Relaxed surfaces of BaBi2Ir8Ga6 (P4/mmm)

Miller indices refer to the conventional cell with roughly a = 4.2 Å, c = 16.6 Å. A slab's termination, or an adsorbate's site, needn't be the most stable one. Unless it was free, the lattice is the bulk crystal's, which may come from another functional.

A (101) slab (3 Ba, 6 Bi, 18 Ga and 24 Ir atoms), relaxed in r2SCAN with the first 19 atoms held:
51
Lattice="4.2454 0 0 0 17.1518 0 0 0 28.7646" pbc="T T F"
Ir 0 11.899 12.192
Ga 0 3.944 12.35
Bi 2.123 13.646 12.638
Ir 2.123 5.542 12.758
Ga 0 7 13.131
Ir 2.123 8.457 13.503
Bi 2.123 0.353 13.624
Ga 0 10.055 13.911
Ir 0 2.1 14.07
Ir 2.123 11.374 14.248
Ga 2.123 3.516 14.432
Ir 0 5.017 14.815
Ga 2.123 6.474 15.187
Ba 0 15.05 15.187
Ir 0 7.932 15.56
Ga 2.123 9.432 15.943
Ir 2.123 1.574 16.127
Ir 0 10.849 16.305
Ga 0 2.893 16.464
Ir 2.123 4.107 8.064
Ga 0 5.392 8.056
Ir 2.123 6.776 8.763
Ga 0 8.233 8.782
Bi 2.123 1.646 9.059
Ir 2.123 9.519 9.493
Ga 0 11.096 9.6
Ir 0 3.223 9.912
Ir 2.123 12.245 10.294
Ga 2.123 4.681 10.376
Ir 0 6.09 10.792
Ba 0 16.954 10.972
Ga 2.123 7.571 11.077
Ir 0 8.976 11.531
Ir 2.123 2.577 11.935
Ga 2.123 10.418 11.859
Bi 2.123 12.572 16.742
Ir 2.123 4.488 16.791
Ga 0 5.909 17.207
Ir 2.123 7.404 17.532
Ga 0 8.929 17.994
Bi 2.123 16.579 17.998
Ir 0 1.166 18.178
Ir 2.123 10.311 18.4
Ga 2.123 2.48 18.825
Ir 0 3.955 18.776
Ga 2.123 5.278 19.481
Ir 0 6.76 19.499
Ba 0 12.872 19.467
Ga 2.123 7.989 20.291
Ir 0 9.408 20.368
Bi 2.123 10.906 21.23

A (113) slab (4 Ba, 8 Bi, 24 Ga and 32 Ir atoms), relaxed in r2SCAN with the first 26 atoms held:
68
Lattice="6.0039 0 0 3.002 18.9015 0 0 0 26.3572" pbc="T T F"
Ir 4.503 10.56 11.371
Ir 7.505 10.56 11.371
Ga 6.004 1.672 11.676
Ga 3.002 1.76 11.724
Ba 6.004 14.611 11.859
Ga 3.002 8.648 12.042
Ga 6.004 8.559 11.994
Ir 4.503 18.661 12.347
Ir 7.505 18.661 12.347
Ir 1.501 6.483 12.576
Ir 4.503 6.483 12.576
Bi 3.002 16.361 12.808
Ga 3.002 4.445 13.179
Ga 6.004 4.445 13.179
Bi 6.004 11.429 13.549
Ir 1.501 2.407 13.781
Ir 4.503 2.407 13.781
Ir 1.501 9.129 14.01
Ir 4.503 9.129 14.01
Ga 3.002 0.242 14.315
Ga 6.004 0.33 14.363
Ba 3.002 13.18 14.498
Ga 3.002 7.129 14.633
Ga 6.004 7.217 14.681
Ir 4.503 17.231 14.986
Ir 7.505 17.231 14.986
Bi 6.004 13.575 7.878
Ga 6.004 6.978 8.076
Ba 3.002 17.946 8.341
Ga 3.002 3.044 8.701
Ir 1.539 5.097 8.694
Ir 4.465 5.097 8.694
Ga 6.004 3.11 8.854
Ir 4.32 11.826 8.883
Ir 7.688 11.826 8.883
Ga 3.002 9.677 9.071
Ga 6.004 10.027 9.336
Ir 1.56 1.291 9.729
Ir 4.444 1.291 9.729
Ir 1.47 7.926 9.95
Ir 4.534 7.926 9.95
Bi 6.004 17.799 10.119
Ga 3.002 5.934 10.507
Ga 6.004 5.811 10.577
Bi 3.002 12.841 10.977
Ir 1.494 3.813 11.223
Ir 4.51 3.813 11.223
Ir 1.483 5.068 15.141
Ir 4.52 5.068 15.141
Bi 6.004 14.935 15.376
Ga 3.002 3.045 15.783
Ga 6.004 2.973 15.844
Bi 3.002 10.001 16.225
Ir 1.487 0.947 16.399
Ir 4.517 0.947 16.399
Ir 1.581 7.588 16.624
Ir 4.422 7.588 16.624
Ga 3.002 17.787 17.058
Ga 6.004 18.02 17.206
Ir 4.651 15.916 17.45
Ir 7.357 15.916 17.45
Ga 6.004 5.856 17.528
Ga 3.002 5.752 17.611
Ir 1.453 3.781 17.67
Ir 4.551 3.781 17.67
Ba 6.004 9.911 17.936
Ga 3.002 1.905 18.269
Bi 3.002 14.101 18.403

A (201) slab (5 Ba, 10 Bi, 30 Ga and 40 Ir atoms), relaxed in r2SCAN with the first 32 atoms held:
85
Lattice="4.2454 0 0 0 33.5062 0 0 0 26.0757" pbc="T T F"
Ga 2.123 7.973 11.058
Ga 0 24.726 11.058
Ir 0 9.466 11.249
Ir 2.123 26.219 11.249
Ga 2.123 11.002 11.445
Ga 0 27.854 11.458
Ir 0 12.452 11.63
Ir 2.123 29.205 11.63
Bi 2.123 14.24 11.859
Ba 0 32.968 12.111
Bi 2.123 18.19 12.364
Ir 2.123 3.226 12.592
Ir 0 19.979 12.592
Ga 0 4.576 12.764
Ga 2.123 21.429 12.777
Ir 2.123 6.212 12.973
Ir 0 22.965 12.973
Ga 0 7.704 13.164
Ga 2.123 24.457 13.164
Ir 2.123 9.197 13.355
Ir 0 25.95 13.355
Ga 0 10.832 13.564
Ga 2.123 27.486 13.551
Ir 2.123 12.183 13.736
Ir 0 28.936 13.736
Bi 2.123 30.724 13.964
Ba 0 15.946 14.217
Bi 2.123 1.168 14.469
Ir 0 2.957 14.698
Ir 2.123 19.71 14.698
Ga 2.123 4.407 14.883
Ga 0 21.06 14.87
Ba 0 2.39 7.215
Bi 2.123 19.273 7.718
Ga 0 5.488 8.327
Ga 2.123 22.284 8.281
Ir 0 20.865 8.385
Ir 2.123 4.114 8.515
Ga 0 8.341 8.645
Ga 2.123 25.082 8.728
Ir 2.123 6.888 8.844
Ir 0 23.601 8.896
Ga 2.123 27.948 9.049
Ir 2.123 9.705 9.237
Ga 0 11.323 9.171
Ir 0 26.487 9.265
Ir 0 29.328 9.533
Bi 2.123 31.086 9.555
Ir 2.123 12.578 9.67
Ba 0 17.51 9.695
Bi 2.123 1.774 10.155
Ir 0 3.543 10.45
Ir 2.123 20.234 10.443
Ga 2.123 5.05 10.743
Ga 0 21.654 10.68
Ir 0 6.478 10.937
Ir 2.123 23.232 10.941
Ir 0 5.93 15.008
Ir 2.123 22.685 15.001
Ga 0 24.146 15.228
Ga 2.123 7.386 15.275
Ir 0 8.881 15.383
Ir 2.123 25.67 15.377
Ga 2.123 10.349 15.588
Ga 0 27.246 15.636
Ir 0 11.845 15.853
Ir 2.123 28.673 15.888
Bi 2.123 13.585 16.219
Ba 0 31.366 16.647
Ir 2.123 2.84 16.662
Bi 2.123 17.811 16.744
Ir 0 19.564 16.778
Ir 0 22.408 17.036
Ir 2.123 5.675 17.095
Ga 0 4.073 17.193
Ga 2.123 20.956 17.272
Ir 0 25.277 17.398
Ir 2.123 8.545 17.455
Ga 0 7.073 17.597
Ga 2.123 23.802 17.577
Ir 2.123 11.317 17.767
Ir 0 28.014 17.936
Ga 0 10.039 17.975
Ga 2.123 26.593 18.024
Bi 2.123 29.599 18.625

A (201) slab (5 Ba, 10 Bi, 30 Ga and 40 Ir atoms), relaxed in r2SCAN with the first 36 atoms held:
85
Lattice="4.2454 0 0 0 33.5062 0 0 0 27.7005" pbc="T T F"
Ba 0 32.968 11.63
Bi 2.123 18.19 11.883
Ir 2.123 3.226 12.111
Ir 0 19.979 12.111
Ga 0 4.576 12.284
Ga 2.123 21.429 12.296
Ir 2.123 6.212 12.493
Ir 0 22.965 12.493
Ga 0 7.704 12.683
Ga 2.123 24.457 12.683
Ir 2.123 9.197 12.874
Ir 0 25.95 12.874
Ga 0 10.832 13.083
Ga 2.123 27.486 13.07
Ir 2.123 12.183 13.255
Ir 0 28.936 13.255
Bi 2.123 30.724 13.484
Ba 0 15.946 13.736
Bi 2.123 1.168 13.988
Ir 0 2.957 14.217
Ir 2.123 19.71 14.217
Ga 2.123 4.407 14.402
Ga 0 21.06 14.389
Ir 0 5.943 14.598
Ir 2.123 22.696 14.598
Ga 2.123 7.435 14.789
Ga 0 24.188 14.789
Ir 0 8.928 14.979
Ir 2.123 25.681 14.979
Ga 2.123 10.464 15.176
Ga 0 27.316 15.188
Ir 0 11.914 15.361
Ir 2.123 28.667 15.361
Bi 2.123 13.702 15.589
Ba 0 32.43 15.842
Bi 2.123 17.653 16.094
Ga 0 5.267 7.912
Ir 2.123 3.973 8.11
Ga 0 8.251 8.229
Ir 2.123 6.783 8.39
Ga 0 11.207 8.635
Ir 2.123 9.633 8.741
Ba 0 18.742 8.876
Ir 2.123 12.408 9.15
Bi 2.123 1.723 9.66
Ga 0 21.893 9.941
Ir 0 3.475 10.024
Ir 2.123 20.496 10.11
Ga 2.123 5.009 10.253
Ga 0 24.785 10.278
Ir 0 6.474 10.47
Ir 2.123 23.322 10.46
Ga 2.123 7.963 10.57
Ir 0 9.424 10.845
Ga 0 27.784 10.797
Ir 2.123 26.173 10.852
Ga 2.123 10.894 10.996
Ir 0 12.408 11.131
Bi 2.123 14.202 11.199
Ir 2.123 29.073 11.291
Ir 2.123 2.653 16.29
Ir 0 19.489 16.256
Ga 0 4.048 16.47
Ir 2.123 5.652 16.617
Ir 0 22.415 16.581
Ga 2.123 20.913 16.735
Ga 0 7.115 16.859
Ir 2.123 8.642 17
Ir 0 25.352 16.978
Ga 2.123 23.845 17.116
Ga 0 10.213 17.267
Ir 0 28.154 17.435
Ir 2.123 11.635 17.51
Ga 2.123 26.694 17.562
Bi 2.123 29.854 17.863
Bi 2.123 0.771 18.347
Ba 0 14.277 18.262
Ir 0 2.521 18.368
Ir 0 5.356 18.653
Ga 2.123 3.902 18.883
Ir 0 8.227 19.028
Ga 2.123 6.751 19.201
Ir 0 10.963 19.57
Ga 2.123 9.541 19.654
Bi 2.123 12.544 20.263

A (100) slab (3 Ba, 6 Bi, 18 Ga and 24 Ir atoms), relaxed in r2SCAN with the first 17 atoms held:
51
Lattice="4.2454 0 0 0 16.6181 0 0 0 26.4135" pbc="T T F"
Ba 0 0 12.145
Ir 2.123 3.794 12.145
Ga 0 5.155 12.145
Ir 2.123 6.805 12.145
Ga 0 8.309 12.145
Ir 2.123 9.814 12.145
Ga 0 11.463 12.145
Ir 2.123 12.824 12.145
Bi 2.123 1.991 14.268
Ir 0 3.794 14.268
Ga 2.123 5.256 14.268
Ir 0 6.805 14.268
Ga 2.123 8.309 14.268
Ir 0 9.814 14.268
Ga 2.123 11.362 14.268
Ir 0 12.824 14.268
Bi 2.123 14.627 14.268
Ga 0 8.309 7.61
Ga 0 5.309 7.702
Ga 0 11.309 7.702
Ba 0 0 7.859
Ir 2.123 4.009 8.042
Ir 2.123 6.871 7.98
Ir 2.123 9.747 7.98
Ir 2.123 12.609 8.042
Bi 2.123 2.024 9.903
Bi 2.123 14.594 9.903
Ir 0 3.822 10.011
Ga 2.123 5.343 10.046
Ga 2.123 8.309 10.001
Ga 2.123 11.275 10.046
Ir 0 12.796 10.011
Ir 0 6.812 10.105
Ir 0 9.806 10.105
Ir 2.123 6.805 16.311
Ir 2.123 9.813 16.311
Ir 2.123 3.787 16.372
Ga 0 5.202 16.363
Ga 0 8.309 16.37
Ga 0 11.416 16.363
Ir 2.123 12.831 16.372
Ba 0 0 16.906
Ir 0 6.851 18.371
Ir 0 9.767 18.371
Ir 0 4.02 18.479
Ir 0 12.598 18.479
Bi 2.123 2.305 18.741
Ga 2.123 8.309 18.73
Bi 2.123 14.313 18.741
Ga 2.123 5.446 18.787
Ga 2.123 11.172 18.787
